Relaxed point defects in CaLu2O4 (Pnma)

Each is one defect in a periodic cell, named by the atoms that it adds and removes. Nearby atoms may have rearranged, and its site needn't be the most stable one. Unless it was free, the lattice is the bulk crystal's, which may come from another functional.

One O vacancy (Ca12Lu24O47, charge +2), loosely relaxed in r2SCAN:
83
Lattice="9.6922 0 0 0 9.8563 0 0 0 11.5486" pbc="T T T"
O 1.256 2.454 0.283
O 1.271 5.75 0.28
O 1.257 9.046 0.283
O 4.196 2.338 0.941
O 4.117 5.751 0.915
O 4.199 9.164 0.941
Lu 5.839 0.823 1.016
Lu 8.946 2.471 1.329
Lu 5.634 4.1 1.287
Lu 8.945 5.751 1.319
Lu 5.635 7.4 1.286
Lu 8.946 9.028 1.329
Ca 2.366 0.822 1.609
Ca 2.391 4.113 1.747
Ca 2.392 7.386 1.749
O 6.904 5.75 2.138
O 6.884 2.411 2.185
O 6.885 9.091 2.184
O 9.58 4.107 2.528
O 9.582 7.393 2.528
O 9.549 0.822 2.564
O 4.718 4.082 3.25
O 4.717 7.421 3.248
O 2.118 2.454 3.606
O 2.08 5.75 3.647
O 2.119 9.048 3.606
Ca 7.472 0.821 4.041
Ca 7.246 4.1 4.062
Ca 7.246 7.397 4.062
Lu 4.123 5.753 4.431
Lu 0.883 0.822 4.508
Lu 0.775 4.116 4.502
Lu 0.776 7.384 4.502
Lu 4.051 2.579 4.587
Lu 4.051 8.92 4.588
O 8.996 2.456 4.88
O 8.96 5.751 4.881
O 8.997 9.043 4.88
O 6.087 2.445 5.454
O 6.099 5.75 5.514
O 6.087 9.054 5.454
O 3.554 0.822 5.834
O 3.539 4.1 5.947
O 3.539 7.402 5.948
O 0.802 0.821 6.745
O 0.777 4.113 6.742
O 0.776 7.386 6.742
Lu 5.588 0.822 6.999
Lu 5.594 7.385 7.049
Lu 8.946 2.461 7.083
Lu 5.595 4.116 7.05
Lu 8.93 5.749 7.102
Lu 8.946 9.037 7.083
Ca 2.455 5.752 7.5
Ca 2.424 2.474 7.559
Ca 2.424 9.029 7.56
O 7.605 0.822 7.825
O 7.601 4.091 7.865
O 7.601 7.407 7.864
O 4.807 2.458 8.158
O 4.838 5.75 8.191
O 4.807 9.042 8.158
O 0.036 2.464 9.122
O 0.017 5.75 9.135
O 0.036 9.036 9.121
O 2.732 0.822 9.487
O 2.75 4.099 9.469
O 2.75 7.4 9.469
Ca 7.348 2.49 9.803
Ca 7.349 9.012 9.802
Ca 7.33 5.751 9.88
Lu 4.083 2.469 10.221
Lu 4.067 5.75 10.247
Lu 4.083 9.031 10.22
Lu 0.711 0.821 10.306
Lu 0.729 4.113 10.317
Lu 0.729 7.388 10.317
O 5.648 0.822 10.453
O 5.592 4.094 10.595
O 5.592 7.406 10.595
O 8.291 0.821 11.397
O 8.382 4.098 11.36
O 8.382 7.402 11.359

One O vacancy (Ca12Lu24O47), loosely relaxed in r2SCAN:
83
Lattice="9.6922 0 0 0 9.8563 0 0 0 11.5486" pbc="T T T"
O 1.276 5.75 0.247
O 1.265 2.468 0.251
O 1.264 9.033 0.25
O 4.077 2.476 0.935
O 4.094 5.75 0.922
O 4.076 9.025 0.934
Lu 8.935 2.462 1.278
Lu 5.616 4.107 1.288
Lu 8.946 5.75 1.28
Lu 5.616 7.393 1.288
Lu 8.935 9.038 1.279
Lu 5.557 0.822 1.373
Ca 2.344 0.821 1.7
Ca 2.384 4.105 1.725
Ca 2.382 7.395 1.724
O 6.899 2.446 2.123
O 6.915 5.75 2.1
O 6.899 9.055 2.12
O 9.587 0.822 2.505
O 9.591 4.104 2.485
O 9.592 7.396 2.484
O 4.769 4.113 3.29
O 4.771 7.388 3.291
O 2.077 2.485 3.668
O 2.069 5.751 3.663
O 2.079 9.016 3.667
Ca 7.332 0.823 4.047
Ca 7.224 4.106 4.057
Ca 7.224 7.394 4.056
Lu 4.122 2.442 4.447
Lu 4.122 9.059 4.448
Lu 0.819 0.822 4.495
Lu 0.765 4.11 4.483
Lu 4.1 5.749 4.497
Lu 0.765 7.393 4.483
O 8.957 2.459 4.858
O 8.932 5.75 4.851
O 8.956 9.041 4.858
O 6.128 2.48 5.516
O 6.122 5.751 5.531
O 6.128 9.021 5.517
O 3.563 0.823 5.975
O 3.569 4.084 5.995
O 3.567 7.418 5.994
O 0.77 0.822 6.715
O 0.759 4.113 6.712
O 0.758 7.385 6.712
Lu 5.594 0.822 7.007
Lu 5.582 4.103 7.044
Lu 5.582 7.397 7.044
Lu 8.927 2.465 7.076
Lu 8.916 5.75 7.075
Lu 8.927 9.035 7.076
Ca 2.474 2.469 7.49
Ca 2.463 5.751 7.486
Ca 2.474 9.034 7.489
O 7.614 0.822 7.871
O 7.613 4.104 7.883
O 7.613 7.396 7.882
O 4.917 2.449 8.237
O 4.915 5.75 8.241
O 4.916 9.051 8.237
O 0.071 2.466 9.081
O 0.061 5.75 9.086
O 0.07 9.035 9.081
O 2.766 4.107 9.438
O 2.766 7.393 9.437
O 2.77 0.821 9.456
Ca 7.303 2.461 9.83
Ca 7.306 5.751 9.828
Ca 7.303 9.041 9.831
Lu 4.082 2.463 10.249
Lu 4.07 5.75 10.247
Lu 4.081 9.035 10.25
Lu 0.735 0.822 10.273
Lu 0.74 4.106 10.279
Lu 0.739 7.394 10.279
O 5.599 4.107 10.609
O 5.599 7.393 10.61
O 5.587 0.821 10.667
O 8.413 0.822 11.305
O 8.399 4.102 11.314
O 8.399 7.398 11.313

One O vacancy (Ca12Lu24O47, charge +1, atomic moments summing to 0.4 μB), loosely relaxed in r2SCAN:
83
Lattice="9.6922 0 0 0 9.8563 0 0 0 11.5486" pbc="T T T"
O 1.261 2.459 0.279
O 1.27 5.75 0.278
O 1.261 9.041 0.278
O 4.127 2.41 0.929
O 4.107 5.75 0.905
O 4.126 9.09 0.928
Lu 5.676 0.822 1.196
Lu 8.941 2.466 1.309
Lu 5.629 4.106 1.281
Lu 8.947 5.75 1.31
Lu 5.629 7.393 1.281
Lu 8.941 9.034 1.309
Ca 2.364 0.821 1.662
Ca 2.401 4.107 1.743
Ca 2.401 7.392 1.743
O 6.905 5.75 2.126
O 6.89 2.438 2.151
O 6.89 9.062 2.15
O 9.568 4.104 2.526
O 9.568 7.396 2.526
O 9.539 0.821 2.554
O 4.718 4.099 3.246
O 4.717 7.403 3.246
O 2.091 2.464 3.634
O 2.091 9.038 3.634
O 2.071 5.75 3.654
Ca 7.399 0.822 4.041
Ca 7.254 4.104 4.052
Ca 7.254 7.395 4.052
Lu 0.845 0.822 4.507
Lu 4.096 2.499 4.499
Lu 0.782 4.112 4.5
Lu 4.111 5.751 4.454
Lu 0.782 7.389 4.5
Lu 4.095 9.001 4.501
O 8.979 2.46 4.881
O 8.954 5.75 4.879
O 8.978 9.04 4.881
O 6.11 2.461 5.479
O 6.109 5.75 5.508
O 6.11 9.039 5.479
O 3.556 0.823 5.919
O 3.56 4.071 5.944
O 3.559 7.43 5.945
O 0.788 0.822 6.741
O 0.777 4.111 6.738
O 0.777 7.389 6.738
Lu 5.596 0.822 7.001
Lu 5.592 4.107 7.034
Lu 5.592 7.393 7.034
Lu 8.941 2.463 7.091
Lu 8.933 5.749 7.097
Lu 8.941 9.036 7.09
Ca 2.468 2.465 7.507
Ca 2.468 5.751 7.485
Ca 2.468 9.038 7.507
O 7.609 0.822 7.849
O 7.606 4.101 7.868
O 7.606 7.398 7.867
O 4.86 2.454 8.192
O 4.845 5.75 8.185
O 4.859 9.046 8.191
O 0.032 2.467 9.123
O 0.027 5.75 9.129
O 0.032 9.034 9.123
O 2.754 0.821 9.47
O 2.757 4.102 9.459
O 2.757 7.398 9.459
Ca 7.335 2.474 9.828
Ca 7.335 9.028 9.828
Ca 7.332 5.751 9.86
Lu 4.083 2.468 10.229
Lu 4.077 5.75 10.237
Lu 4.083 9.031 10.229
Lu 0.727 0.822 10.296
Lu 0.736 4.11 10.311
Lu 0.736 7.391 10.311
O 5.629 0.822 10.579
O 5.598 4.102 10.593
O 5.599 7.398 10.593
O 8.388 4.104 11.347
O 8.388 7.397 11.347
O 8.368 0.822 11.357

One O vacancy (Ca12Lu24O47, charge +2), relaxed in HSE06:
83
Lattice="9.6922 0 0 0 9.8563 0 0 0 11.5486" pbc="T T T"
O 1.258 2.454 0.285
O 1.268 5.751 0.285
O 1.259 9.047 0.285
O 4.195 2.336 0.938
O 4.111 5.751 0.913
O 4.196 9.165 0.937
Lu 5.839 0.823 1.012
Lu 8.945 2.473 1.333
Lu 5.63 4.1 1.289
Lu 8.941 5.751 1.324
Lu 5.63 7.402 1.289
Lu 8.945 9.028 1.334
Ca 2.362 0.822 1.607
Ca 2.39 4.114 1.747
Ca 2.39 7.386 1.748
O 6.898 5.751 2.136
O 6.88 2.41 2.184
O 6.88 9.092 2.184
O 9.577 4.107 2.533
O 9.577 7.393 2.532
O 9.555 0.822 2.56
O 4.716 4.082 3.247
O 4.715 7.417 3.246
O 2.119 2.453 3.607
O 2.12 9.048 3.607
O 2.075 5.75 3.655
Ca 7.472 0.821 4.043
Ca 7.249 4.102 4.06
Ca 7.249 7.396 4.06
Lu 4.122 5.75 4.426
Lu 0.88 0.823 4.502
Lu 0.773 4.116 4.503
Lu 0.774 7.385 4.502
Lu 4.048 2.59 4.586
Lu 4.049 8.91 4.586
O 8.992 2.455 4.883
O 8.955 5.751 4.888
O 8.993 9.045 4.884
O 6.087 2.443 5.446
O 6.087 9.056 5.447
O 6.102 5.75 5.509
O 3.56 0.822 5.826
O 3.54 4.101 5.951
O 3.54 7.398 5.951
O 0.811 0.822 6.743
O 0.783 4.113 6.744
O 0.783 7.387 6.745
Lu 5.592 0.822 6.999
Lu 5.596 7.383 7.05
Lu 8.953 2.461 7.087
Lu 5.596 4.117 7.05
Lu 8.936 5.749 7.109
Lu 8.953 9.038 7.087
Ca 2.457 5.751 7.502
Ca 2.431 2.475 7.555
Ca 2.43 9.028 7.555
O 7.609 0.822 7.82
O 7.602 4.09 7.861
O 7.602 7.408 7.861
O 4.808 2.459 8.152
O 4.84 5.75 8.189
O 4.808 9.041 8.152
O 0.029 2.464 9.127
O 0.011 5.75 9.143
O 0.029 9.036 9.127
O 2.734 0.822 9.487
O 2.75 4.1 9.475
O 2.75 7.399 9.475
Ca 7.348 2.491 9.801
Ca 7.349 9.011 9.801
Ca 7.332 5.751 9.88
Lu 4.086 2.47 10.214
Lu 4.072 5.75 10.245
Lu 4.086 9.03 10.214
Lu 0.711 0.822 10.3
Lu 0.727 4.112 10.318
Lu 0.727 7.388 10.318
O 5.651 0.822 10.448
O 5.597 4.092 10.597
O 5.597 7.407 10.597
O 8.288 0.822 11.398
O 8.377 4.097 11.362
O 8.377 7.403 11.362

One O vacancy (Ca12Lu24O47, charge +1, atomic moments summing to 0.4 μB), relaxed in HSE06:
83
Lattice="9.6922 0 0 0 9.8563 0 0 0 11.5486" pbc="T T T"
O 1.259 2.46 0.279
O 1.269 5.751 0.278
O 1.259 9.04 0.279
O 4.12 2.412 0.93
O 4.103 5.751 0.902
O 4.12 9.089 0.929
Lu 5.669 0.823 1.193
Lu 8.936 2.466 1.312
Lu 5.625 4.108 1.283
Lu 8.948 5.75 1.314
Lu 5.625 7.393 1.284
Lu 8.936 9.034 1.312
Ca 2.349 0.822 1.66
Ca 2.399 4.108 1.739
Ca 2.399 7.391 1.739
O 6.903 5.751 2.121
O 6.881 2.435 2.151
O 6.882 9.066 2.15
O 9.566 4.103 2.527
O 9.566 7.397 2.527
O 9.543 0.822 2.55
O 4.719 4.098 3.248
O 4.719 7.402 3.248
O 2.092 2.463 3.637
O 2.093 9.038 3.637
O 2.069 5.75 3.659
Ca 7.4 0.822 4.045
Ca 7.256 4.106 4.052
Ca 7.257 7.393 4.052
Lu 0.839 0.822 4.503
Lu 4.092 2.508 4.503
Lu 0.777 4.11 4.498
Lu 4.112 5.75 4.453
Lu 0.777 7.39 4.498
Lu 4.092 8.991 4.503
O 8.974 2.459 4.884
O 8.951 5.75 4.881
O 8.974 9.041 4.885
O 6.11 2.459 5.474
O 6.112 5.751 5.504
O 6.11 9.041 5.474
O 3.561 0.822 5.916
O 3.561 4.075 5.95
O 3.56 7.424 5.95
O 0.796 0.822 6.739
O 0.785 4.112 6.736
O 0.784 7.387 6.736
Lu 5.598 0.822 7.006
Lu 5.594 4.109 7.034
Lu 5.594 7.392 7.035
Lu 8.949 2.465 7.094
Lu 8.937 5.75 7.099
Lu 8.949 9.034 7.094
Ca 2.473 2.467 7.504
Ca 2.47 5.751 7.491
Ca 2.473 9.036 7.504
O 7.614 0.822 7.844
O 7.608 4.101 7.862
O 7.608 7.398 7.862
O 4.862 2.456 8.189
O 4.846 5.75 8.183
O 4.861 9.045 8.189
O 0.029 2.467 9.125
O 0.025 5.75 9.13
O 0.029 9.033 9.125
O 2.756 0.822 9.473
O 2.758 4.102 9.465
O 2.758 7.397 9.464
Ca 7.337 2.474 9.828
Ca 7.337 9.028 9.828
Ca 7.336 5.751 9.859
Lu 4.085 2.469 10.226
Lu 4.081 5.75 10.233
Lu 4.085 9.03 10.226
Lu 0.725 0.822 10.291
Lu 0.735 4.109 10.306
Lu 0.735 7.391 10.306
O 5.63 0.822 10.581
O 5.604 4.101 10.596
O 5.604 7.399 10.597
O 8.386 4.103 11.347
O 8.386 7.397 11.347
O 8.37 0.822 11.353

One O vacancy (Ca12Lu24O47), relaxed in HSE06:
83
Lattice="9.6922 0 0 0 9.8563 0 0 0 11.5486" pbc="T T T"
O 1.263 2.466 0.253
O 1.275 5.751 0.251
O 1.263 9.033 0.252
O 4.075 2.475 0.934
O 4.089 5.75 0.919
O 4.073 9.025 0.933
Lu 8.932 2.461 1.28
Lu 5.612 4.109 1.29
Lu 8.945 5.75 1.284
Lu 5.612 7.392 1.291
Lu 8.932 9.038 1.28
Lu 5.561 0.822 1.352
Ca 2.338 0.821 1.697
Ca 2.381 4.104 1.724
Ca 2.381 7.394 1.723
O 6.893 2.446 2.117
O 6.913 5.751 2.097
O 6.894 9.055 2.115
O 9.589 0.822 2.502
O 9.593 4.102 2.483
O 9.594 7.397 2.483
O 4.77 4.113 3.292
O 4.771 7.388 3.293
O 2.077 2.483 3.672
O 2.068 5.75 3.667
O 2.078 9.017 3.672
Ca 7.335 0.823 4.052
Ca 7.224 4.106 4.054
Ca 7.224 7.394 4.055
Lu 0.814 0.822 4.491
Lu 4.118 2.453 4.453
Lu 0.762 4.11 4.48
Lu 4.098 5.751 4.495
Lu 0.762 7.39 4.48
Lu 4.118 9.046 4.455
O 8.954 2.46 4.862
O 8.927 5.75 4.854
O 8.954 9.039 4.862
O 6.128 2.475 5.513
O 6.122 5.751 5.526
O 6.127 9.024 5.514
O 3.565 0.822 5.978
O 3.568 4.093 6.003
O 3.566 7.407 6.003
O 0.775 0.822 6.713
O 0.765 4.114 6.709
O 0.765 7.386 6.71
Lu 5.594 0.822 7.016
Lu 5.585 4.105 7.045
Lu 5.585 7.396 7.045
Lu 8.934 2.467 7.08
Lu 8.923 5.75 7.078
Lu 8.933 9.033 7.081
Ca 2.477 2.469 7.487
Ca 2.459 5.751 7.494
Ca 2.477 9.033 7.487
O 7.617 0.822 7.864
O 7.615 4.105 7.875
O 7.615 7.394 7.875
O 4.914 2.453 8.235
O 4.908 5.751 8.236
O 4.914 9.048 8.235
O 0.067 2.467 9.084
O 0.056 5.75 9.09
O 0.066 9.034 9.084
O 2.767 4.106 9.446
O 2.767 7.394 9.447
O 2.772 0.822 9.457
Ca 7.307 2.463 9.831
Ca 7.307 5.751 9.827
Ca 7.307 9.04 9.831
Lu 4.085 2.461 10.247
Lu 4.076 5.75 10.244
Lu 4.084 9.038 10.248
Lu 0.737 0.822 10.268
Lu 0.738 4.107 10.278
Lu 0.737 7.393 10.278
O 5.603 4.106 10.612
O 5.603 7.394 10.613
O 5.594 0.822 10.652
O 8.417 0.822 11.3
O 8.397 4.103 11.313
O 8.397 7.396 11.312

One interstitial Na atom (Ca12Lu24NaO48, charge +1), relaxed in r2SCAN:
85
Lattice="9.6922 0 0 0 9.8563 0 0 0 11.5486" pbc="T T T"
O 1.259 2.452 0.192
O 1.257 5.741 0.195
O 1.285 9.026 0.229
O 4.025 2.476 0.982
O 4.023 5.715 0.979
O 4.065 9.026 0.973
Lu 8.908 2.46 1.226
Lu 8.909 5.737 1.227
Lu 5.581 4.097 1.327
Lu 5.475 0.885 1.434
Lu 5.47 7.307 1.435
Lu 9.059 9.027 1.359
Ca 2.318 0.832 1.696
Ca 2.32 4.096 1.71
Ca 2.319 7.362 1.701
O 6.893 2.455 2.106
O 6.892 5.74 2.109
O 6.919 9.024 2.113
O 9.68 0.865 2.427
O 9.613 4.097 2.412
O 9.683 7.331 2.426
O 4.754 0.822 3.41
O 4.784 4.096 3.359
O 4.74 7.371 3.404
O 2.064 2.476 3.685
O 2.064 5.717 3.683
O 2.054 9.028 3.657
Ca 7.198 0.81 4.081
Ca 7.171 4.094 4.075
Ca 7.201 7.377 4.081
Lu 0.775 0.839 4.445
Lu 0.709 4.097 4.442
Lu 0.778 7.357 4.446
Lu 4.064 2.479 4.56
Lu 4.063 5.713 4.56
Lu 4.05 9.024 4.556
O 8.931 9.024 4.73
O 8.902 2.445 4.814
O 8.903 5.752 4.812
O 6.103 9.023 5.535
O 6.107 2.469 5.568
O 6.108 5.725 5.567
O 3.542 0.805 6.076
O 3.559 4.096 6.089
O 3.541 7.388 6.077
O 0.748 0.813 6.648
O 0.73 4.098 6.662
O 0.748 7.379 6.65
Lu 8.987 9.025 6.903
Lu 5.56 0.826 7.037
Lu 8.894 2.464 7.04
Lu 8.899 5.725 7.041
Lu 5.562 7.368 7.034
Lu 5.579 4.096 7.105
Ca 2.398 2.457 7.518
Ca 2.406 5.735 7.515
Ca 2.408 9.023 7.531
O 7.638 0.788 7.76
O 7.639 7.405 7.766
O 7.621 4.095 7.898
O 5.016 2.435 8.338
O 5.012 5.757 8.333
O 5.126 9.025 8.346
O 0.115 2.439 9.013
O 0.098 5.755 9.023
O 0.102 9.024 8.973
Ca 7.382 9.032 9.3
O 2.781 0.791 9.423
O 2.766 4.097 9.417
O 2.781 7.4 9.423
Ca 7.24 2.465 9.834
Ca 7.248 5.743 9.834
Lu 0.722 0.802 10.239
Lu 0.722 4.098 10.234
Lu 0.723 7.391 10.242
Lu 4.045 2.452 10.28
Lu 4.048 5.74 10.276
Lu 4.077 9.026 10.273
O 5.571 0.825 10.723
O 5.561 4.094 10.668
O 5.57 7.366 10.721
O 8.423 0.776 11.275
O 8.382 4.096 11.261
O 8.423 7.416 11.275
Na 6.859 9.017 11.503

One interstitial Na atom (Ca12Lu24NaO48, charge -1), relaxed in r2SCAN:
85
Lattice="9.6922 0 0 0 9.8563 0 0 0 11.5486" pbc="T T T"
O 1.162 9.035 0.198
O 1.305 2.473 0.309
O 1.304 5.743 0.308
O 4.144 2.51 0.826
O 4.142 5.705 0.825
O 4.036 9.035 0.868
Lu 8.489 9.037 1.124
Lu 5.756 0.745 1.164
Lu 5.672 4.108 1.244
Lu 5.758 7.47 1.162
Lu 8.98 2.453 1.349
Lu 8.979 5.762 1.349
Ca 2.71 1.033 1.667
Ca 2.439 4.109 1.73
Ca 2.711 7.185 1.667
O 6.928 2.467 2.13
O 6.928 5.746 2.131
Na 1.032 9.035 2.243
O 6.833 9.036 2.497
O 9.387 0.764 2.601
O 9.562 4.107 2.58
O 9.386 7.45 2.601
O 4.592 0.847 3.118
O 4.595 7.369 3.119
O 4.672 4.108 3.188
O 2.06 2.45 3.617
O 2.06 5.766 3.617
Ca 7.333 0.818 4.033
Ca 7.307 4.107 4.02
Ca 7.331 7.394 4.031
O 2.081 9.036 3.966
Lu 4.122 2.459 4.44
Lu 4.122 5.756 4.439
Lu 4.197 9.035 4.408
Lu 0.83 4.108 4.526
Lu 0.776 0.854 4.581
Lu 0.775 7.363 4.581
O 8.986 2.497 4.922
O 8.986 5.719 4.922
O 8.993 9.037 4.966
O 6.119 2.47 5.46
O 6.12 5.744 5.46
O 6.123 9.035 5.524
O 3.524 4.108 5.916
O 3.587 0.835 5.955
O 3.587 7.381 5.954
O 0.789 0.834 6.785
O 0.798 4.108 6.758
O 0.789 7.38 6.785
Lu 5.591 0.83 7.007
Lu 5.589 4.107 6.976
Lu 5.592 7.385 7.006
Lu 8.948 2.477 7.124
Lu 8.947 5.736 7.124
Lu 8.915 9.035 7.156
Ca 2.52 9.035 7.435
Ca 2.495 2.473 7.477
Ca 2.495 5.742 7.476
O 7.61 0.86 7.837
O 7.598 4.107 7.844
O 7.61 7.355 7.835
O 4.82 2.488 8.122
O 4.818 5.726 8.121
O 4.892 9.035 8.179
O 0.027 2.48 9.147
O 0.023 5.735 9.149
O 9.66 9.035 9.172
O 2.733 4.107 9.414
O 2.755 0.814 9.466
O 2.754 7.402 9.465
Ca 7.338 2.479 9.853
Ca 7.338 5.735 9.853
Ca 7.222 9.037 9.856
Lu 4.095 2.481 10.183
Lu 4.095 5.736 10.182
Lu 4.128 9.037 10.216
Lu 0.737 0.813 10.321
Lu 0.744 4.108 10.324
Lu 0.737 7.401 10.321
O 5.594 0.937 10.468
O 5.641 4.109 10.534
O 5.595 7.279 10.469
O 8.366 0.942 11.347
O 8.363 7.273 11.349
O 8.411 4.106 11.384

One interstitial N atom (Ca12Lu24NO48, charge -3), loosely relaxed in r2SCAN:
85
Lattice="9.6922 0 0 0 9.8563 0 0 0 11.5486" pbc="T T T"
O 1.278 9.07 0.222
O 1.175 2.308 0.289
O 1.163 5.941 0.266
O 4.064 9.105 1.021
O 4.119 2.376 1.104
N 4.109 5.893 1.14
Lu 8.925 2.503 1.245
Lu 8.919 5.779 1.234
Lu 5.58 7.418 1.344
Lu 8.942 9.069 1.268
Lu 5.629 0.86 1.357
Lu 5.516 4.196 1.352
Ca 2.363 0.859 1.704
Ca 2.38 4.168 1.663
Ca 2.357 7.417 1.69
O 6.943 2.491 2.157
O 6.944 5.775 2.156
O 6.982 9.102 2.19
O 9.63 4.145 2.447
O 9.61 0.849 2.477
O 9.584 7.429 2.483
O 4.887 0.832 3.44
O 4.922 4.103 3.449
O 4.953 7.51 3.478
O 2.095 9.075 3.743
O 2.092 2.48 3.751
O 2.079 5.81 3.768
Ca 7.227 0.854 4.07
Ca 7.22 4.135 4.072
Ca 7.242 7.44 4.057
Lu 0.766 4.146 4.447
Lu 0.751 0.858 4.469
Lu 4.153 5.801 4.468
Lu 0.753 7.432 4.47
Lu 4.134 2.49 4.554
Lu 4.12 9.081 4.596
O 8.921 2.496 4.837
O 8.927 5.788 4.846
O 8.928 9.076 4.845
O 6.158 2.495 5.631
O 6.148 5.788 5.613
O 6.19 9.084 5.646
O 3.61 4.159 5.986
O 3.604 0.858 6.109
O 3.61 7.431 6.089
O 0.705 4.134 6.628
O 0.725 0.849 6.669
O 0.734 7.444 6.669
Lu 5.615 0.862 7.123
Lu 8.899 2.51 7.074
Lu 5.538 4.155 7.139
Lu 8.919 5.779 7.079
Lu 5.608 7.421 7.113
Lu 8.899 9.072 7.065
Ca 2.372 2.491 7.448
Ca 2.408 5.779 7.451
Ca 2.428 9.061 7.582
O 7.657 0.85 7.938
O 7.636 4.15 7.892
O 7.658 7.43 7.931
O 4.984 9.071 8.338
O 5.158 2.485 8.402
O 5.148 5.811 8.415
O 2.815 4.122 8.819
O 0.198 2.51 9.011
O 0.227 5.765 9.003
O 0.193 9.068 8.989
O 2.784 0.854 9.46
O 2.788 7.431 9.469
Ca 7.245 2.516 9.842
Ca 7.221 5.774 9.83
Ca 7.237 9.069 9.861
Lu 0.727 0.856 10.26
Lu 4.04 2.554 10.303
Lu 0.962 4.134 10.251
Lu 0.729 7.421 10.256
Lu 4.072 9.065 10.335
Lu 4.02 5.72 10.375
O 5.597 0.833 10.699
O 5.679 4.124 10.685
O 5.621 7.496 10.681
O 2.886 4.098 11.153
O 8.383 0.828 11.279
O 8.503 4.136 11.266
O 8.393 7.454 11.274

One interstitial N atom (Ca12Lu24NO48, charge +1, atomic moments summing to 1.6 μB), loosely relaxed in r2SCAN:
85
Lattice="9.6922 0 0 0 9.8563 0 0 0 11.5486" pbc="T T T"
O 1.274 2.474 0.229
O 1.276 9.052 0.156
O 1.288 5.352 0.677
O 4.091 2.459 0.944
O 4.052 9.054 0.944
O 4.088 5.741 0.96
Lu 8.956 9.033 1.235
Lu 5.607 0.826 1.308
Lu 8.947 2.474 1.28
Lu 5.62 4.107 1.292
Lu 5.57 7.423 1.312
Lu 8.787 5.76 1.356
Ca 2.346 0.8 1.687
Ca 2.461 7.471 1.886
Ca 2.596 3.951 1.951
O 6.905 2.47 2.095
O 6.924 9.018 2.08
O 6.846 5.779 2.172
O 9.662 0.816 2.421
O 0.009 7.381 2.401
O 9.424 4.119 2.56
O 4.802 0.83 3.342
O 4.673 4.102 3.278
O 4.687 7.417 3.304
O 2.064 2.482 3.701
O 2.057 5.749 3.722
O 2.072 9.048 3.687
Ca 7.194 0.835 4.057
Ca 7.237 4.104 4.055
Ca 7.164 7.413 4.098
Lu 0.742 0.838 4.456
Lu 4.107 2.461 4.549
Lu 0.722 4.13 4.486
Lu 4.091 5.757 4.54
Lu 0.728 7.404 4.479
Lu 4.09 9.06 4.542
O 8.905 2.46 4.835
O 8.904 9.042 4.788
O 8.898 5.792 4.853
O 6.126 2.49 5.546
O 6.109 5.773 5.543
O 6.131 9.049 5.564
O 3.555 0.84 6.05
O 3.565 4.115 6.043
O 3.563 7.421 6.042
O 0.711 0.845 6.664
O 0.717 4.133 6.697
O 0.71 7.431 6.705
Lu 8.881 2.482 7.042
Lu 8.844 9.071 7.003
Lu 5.573 0.852 7.075
Lu 5.585 4.13 7.065
Lu 8.9 5.774 7.074
Lu 5.572 7.418 7.088
Ca 2.428 2.494 7.496
Ca 2.455 5.79 7.486
Ca 2.396 9.079 7.465
O 7.595 0.862 7.884
O 7.611 4.134 7.902
O 7.614 7.414 7.905
O 4.945 2.495 8.286
O 4.922 5.766 8.262
O 5.034 9.071 8.326
O 0.073 2.487 9.036
O 0.047 9.165 8.975
O 0.075 5.763 9.094
O 2.754 7.487 9.292
O 2.755 0.86 9.42
O 2.745 4.131 9.44
Ca 7.256 2.483 9.814
Ca 7.304 5.779 9.828
Ca 7.212 9.093 9.788
Lu 0.678 7.557 10.067
Lu 0.699 4.061 10.212
Lu 4.081 5.789 10.241
Lu 4.027 9.066 10.246
Lu 0.727 0.872 10.271
Lu 4.05 2.49 10.26
O 5.565 0.85 10.641
O 5.583 4.139 10.637
O 5.577 7.417 10.651
O 8.394 0.841 11.29
O 8.422 4.157 11.325
O 8.479 7.352 11.285
N 1.903 6.081 11.371

One interstitial N atom (Ca12Lu24NO48, charge +3), loosely relaxed in r2SCAN:
85
Lattice="9.6922 0 0 0 9.8563 0 0 0 11.5486" pbc="T T T"
O 1.284 2.44 0.313
O 1.242 5.712 0.289
O 1.313 8.987 0.337
O 4.171 2.438 0.903
O 4.255 5.873 0.864
O 4.434 8.922 0.906
Lu 6.119 7.304 0.964
Lu 5.827 0.946 1.241
Lu 8.97 2.467 1.341
Lu 5.615 4.148 1.28
Lu 8.961 5.679 1.349
Lu 8.993 9.04 1.372
Ca 2.129 7.18 1.734
Ca 2.431 4.033 1.772
Ca 2.315 0.857 1.85
N 3.931 8.724 2.095
O 6.926 9.017 2.139
O 6.93 2.512 2.193
O 6.931 5.744 2.216
O 9.588 0.822 2.57
O 9.595 4.086 2.576
O 9.595 7.359 2.563
O 4.538 7.775 2.731
O 4.67 0.752 3.156
O 4.598 4.136 3.181
O 2.075 5.767 3.643
O 2.067 2.451 3.662
O 2.005 9.069 3.838
Ca 7.285 0.786 4.099
Ca 7.307 4.094 4.077
Ca 7.41 7.372 4.092
Lu 4.12 2.473 4.418
Lu 0.805 4.106 4.548
Lu 4.064 5.693 4.517
Lu 0.755 0.845 4.583
Lu 0.828 7.4 4.59
Lu 4.005 9.137 4.661
O 8.949 2.486 4.931
O 8.979 5.747 4.916
O 8.936 9.025 4.92
O 6.077 5.791 5.434
O 6.086 2.457 5.48
O 6.066 9.027 5.463
O 3.549 4.135 5.893
O 3.53 7.382 5.888
O 3.533 0.881 5.967
O 0.759 0.815 6.804
O 0.792 4.103 6.791
O 0.78 7.399 6.807
Lu 5.598 0.861 7.031
Lu 5.59 4.106 7.018
Lu 5.592 7.384 6.997
Lu 8.939 2.467 7.142
Lu 8.953 5.746 7.113
Lu 8.911 9.03 7.124
Ca 2.486 2.478 7.499
Ca 2.471 5.753 7.528
Ca 2.384 9.053 7.514
O 7.594 7.382 7.836
O 7.585 0.812 7.885
O 7.591 4.118 7.865
O 4.816 5.746 8.149
O 4.766 9.047 8.095
O 4.844 2.48 8.19
O 9.674 2.439 9.191
O 9.676 5.748 9.18
O 9.671 9.022 9.199
O 2.74 0.811 9.465
O 2.751 4.107 9.491
O 2.726 7.394 9.463
Ca 7.337 5.705 9.766
Ca 7.366 9.071 9.831
Ca 7.335 2.478 9.87
Lu 4.111 9.034 10.068
Lu 4.069 2.467 10.247
Lu 4.093 5.745 10.22
Lu 0.746 0.817 10.346
Lu 0.731 4.09 10.318
Lu 0.742 7.378 10.312
O 5.634 7.426 10.416
O 5.593 0.773 10.596
O 5.612 4.112 10.587
O 8.34 0.812 11.435
O 8.384 4.096 11.389
O 8.216 7.362 11.482
